Relaxed crystal structures

TiTa6Re5 (Cmmm), relaxed in r2SCAN+rVV10:
{"group": "Cmmm", "cell": {"a": 4.506, "b": 13.494, "c": 6.375}, "sites": [["Ti", "2a", 0, 0, 0], ["Ta", "4l", 0, 0.5, 0.2518], ["Ta", "8n", 0, 0.1681, 0.2515], ["Re", "2d", 0, 0, 0.5], ["Re", "4i", 0, 0.3352, 0], ["Re", "4j", 0, 0.3325, 0.5]]}

Ta6W5Ir (Immm), relaxed in r2SCAN+rVV10:
{"group": "Immm", "cell": {"a": 4.542, "b": 6.413, "c": 13.605}, "sites": [["Ta", "4g", 0, 0.2482, 0], ["Ta", "8l", 0, 0.251, 0.3329], ["W", "2b", 0, 0.5, 0.5], ["W", "4i", 0, 0, 0.1664], ["W", "4j", 0.5, 0, 0.3344], ["Ir", "2c", 0.5, 0.5, 0]]}

Ta5Re3 (P4/mmm), relaxed in r2SCAN+rVV10:
{"group": "P4/mmm", "cell": {"a": 3.188, "c": 12.974}, "sites": [["Ta", "1a", 0, 0, 0], ["Ta", "2g", 0, 0, 0.2432], ["Ta", "2h", 0.5, 0.5, 0.3788], ["Re", "1b", 0, 0, 0.5], ["Re", "2h", 0.5, 0.5, 0.1229]]}

TaRu4Ga3 (I4/mmm), relaxed in r2SCAN+rVV10:
{"group": "I4/mmm", "cell": {"a": 4.291, "c": 12.053}, "sites": [["Ta", "2a", 0, 0, 0], ["Ru", "8g", 0, 0.5, 0.1291], ["Ga", "2b", 0, 0, 0.5], ["Ga", "4e", 0, 0, 0.251]]}

Ta6W5Rh (Immm), relaxed in r2SCAN+rVV10:
{"group": "Immm", "cell": {"a": 4.544, "b": 6.409, "c": 13.602}, "sites": [["Ta", "4g", 0, 0.2482, 0], ["Ta", "8l", 0, 0.2511, 0.3329], ["W", "2b", 0, 0.5, 0.5], ["W", "4i", 0, 0, 0.1664], ["W", "4j", 0.5, 0, 0.3342], ["Rh", "2c", 0.5, 0.5, 0]]}

TiTa6Re5 (P4/mmm), relaxed in r2SCAN+rVV10:
{"group": "P4/mmm", "cell": {"a": 3.176, "c": 19.202}, "sites": [["Ti", "1a", 0, 0, 0], ["Re", "2h", 0.5, 0.5, 0.0815], ["Ta", "2g", 0, 0, 0.1602], ["Ta", "2h", 0.5, 0.5, 0.2529], ["Re", "2g", 0, 0, 0.334], ["Ta", "2h", 0.5, 0.5, 0.4173], ["Re", "1b", 0, 0, 0.5]]}
